Relaxed structures from a DFT study of TiCl4 adsorbed on bare monoclinic HfO2(001)

They can include metastable forms and reference structures, such as a clean host or a free molecule. Learned potentials proposed many of the starting structures, and made any amorphous part.

A slab (Cl4Hf32O64Ti), relaxed in r2SCAN+rVV10 with the first 24 atoms held:
101
Lattice="10.179 0 0 0 10.3684 0 0 0 31" pbc="T T F"
O 4.043 3.686 5
O 9.132 3.686 5
O 4.043 8.87 5
O 9.132 8.87 5
O 1.29 1.035 5.263
O 6.38 1.035 5.263
O 1.29 6.219 5.263
O 6.38 6.219 5.263
Hf 2.806 4.949 5.895
Hf 7.896 4.949 5.895
Hf 2.806 10.133 5.895
Hf 7.896 10.133 5.895
Hf 0.106 2.399 6.099
Hf 5.196 2.399 6.099
Hf 0.106 7.583 6.099
Hf 5.196 7.583 6.099
O 1.55 3.67 6.667
O 6.64 3.67 6.667
O 1.55 8.854 6.667
O 6.64 8.854 6.667
O 3.633 1.3 6.998
O 8.723 1.3 6.998
O 3.633 6.484 6.998
O 8.723 6.484 6.998
O 3.923 3.959 7.586
O 9.019 3.972 7.586
O 3.932 9.155 7.571
O 9.022 9.151 7.587
O 0.871 1.601 7.998
O 5.958 1.605 8.003
O 0.87 6.788 7.992
O 5.96 6.786 7.981
Hf 2.461 2.817 8.476
Hf 7.562 2.81 8.464
Hf 2.477 7.996 8.46
Hf 7.564 7.988 8.464
Hf 4.749 0.225 8.825
Hf 9.839 0.226 8.828
Hf 4.757 5.405 8.804
Hf 9.824 5.429 8.818
O 1.223 4.186 9.295
O 6.325 4.162 9.283
O 1.236 9.359 9.294
O 6.346 9.38 9.265
O 8.271 1.305 9.748
O 3.191 6.472 9.715
O 8.263 6.474 9.702
O 3.176 1.309 9.757
O 3.615 9.028 10.125
O 3.565 3.837 10.192
O 8.668 3.831 10.185
O 8.716 9.04 10.185
O 5.567 6.165 10.613
O 0.446 1.002 10.676
O 5.501 0.955 10.709
O 0.46 6.214 10.667
Hf 2.056 4.982 11.08
Hf 7.154 4.966 11.089
Hf 7.153 10.107 11.112
Hf 2.085 10.159 11.091
Hf 4.39 7.573 11.422
Hf 9.322 2.322 11.475
Hf 4.268 2.35 11.509
Hf 9.501 7.652 11.516
O 0.72 3.642 11.935
O 5.807 3.672 11.929
O 6.037 8.666 11.87
O 0.926 8.807 11.992
O 2.838 6.482 12.323
O 8.002 6.465 12.315
O 7.833 1.227 12.386
O 2.736 1.238 12.458
O 3.34 9.039 12.698
O 8.192 3.901 12.841
O 3.08 3.916 12.853
O 8.327 9.111 12.884
O 0.004 1.538 13.335
O 5.104 1.616 13.327
O 5.266 6.72 13.267
O 0.169 6.842 13.376
Hf 1.432 2.876 13.689
Hf 6.53 2.928 13.812
Hf 6.905 7.846 13.823
Hf 1.859 7.912 13.794
Hf 9.125 5.387 13.939
Hf 4.01 5.396 13.978
Hf 4.131 10.35 14.012
Hf 8.764 0.362 14.207
O 5.633 9.3 14.429
O 0.41 4.18 14.658
O 0.424 9.37 14.686
O 5.354 4.174 14.768
O 7.564 1.711 14.943
O 7.739 6.297 14.887
O 2.731 6.519 14.922
O 2.836 9.321 15.243
Cl 2.953 1.806 15.602
Cl 7.992 9.046 15.934
Ti 1.344 9.991 16.052
Cl 10.074 1.384 16.457
Cl 1.103 8.682 17.787
